Tetragonal Sc2Pt8Bi from first principles

Sc2Pt8Bi was derived from Sc2Pt8As (P4/mmm; itself a constructed crystal) by replacing As by Bi.

Method
r2SCAN: meta-GGA DFT (VASP), gave the structure
PBEsol: plane-wave DFT (VASP), relaxed for itself
SevenNet-l3i5: machine-learned potential, relaxed for itself

Computing times, on virtual CPUs of a shared Intel Xeon server
Method | k-points | One run
r2SCAN (VASP) | 9×9×3 | 3.3 min on 4 CPUs
PBEsol (VASP) | 9×9×3 | 3.1 min on 2 CPUs
TPSS (VASP) | 9×9×3 | 7 min on 2 CPUs
OFR2 (VASP) | 9×9×3 | 3.2 min on 2 CPUs
SevenNet-l3i5 | n/a | under 1 s on 1 CPU
One run is the wall time to compute the 11-atom cell from scratch, at fixed geometry with those k-points, plus any analysis of its bands, orbitals and charges, which differs between methods.

The density of states is a broadened average over interpolated bands, and can be 20% or more from the value at the Fermi level itself.

Properties
Method | Formation energy (eV/atom) | Volume per atom (Å³) | Bulk modulus (GPa) | Density of states within 0.4 eV of E_F (states/eV per atom)
r2SCAN | −0.851 | 17.25 | n/a | 0.43
PBEsol | −0.787 | 16.88 | n/a | 0.44
SevenNet-l3i5 | −0.777 | 17.82 | 138 | n/a

It has no band gap in r2SCAN, and the states at the Fermi level are mainly Pt d.

Stability
At 0 K, SevenNet-l3i5 finds no imaginary vibration in a supercell of 44 atoms.

Structure
The crystal is tetragonal (P4/mmm). Its primitive cell in fractional coordinates:
a, b, c = 3.993, 3.993, 11.902 Å; α, β, γ = 90°, 90°, 90°
Sc 0 0 0.3321
Sc 0 0 0.6679
Bi 0.5 0.5 0
Pt 0 0.5 0.5
Pt 0.5 0 0.5
Pt 0.5 0.5 0.3332
Pt 0.5 0.5 0.6668
Pt 0 0.5 0.1675
Pt 0 0.5 0.8325
Pt 0.5 0 0.1675
Pt 0.5 0 0.8325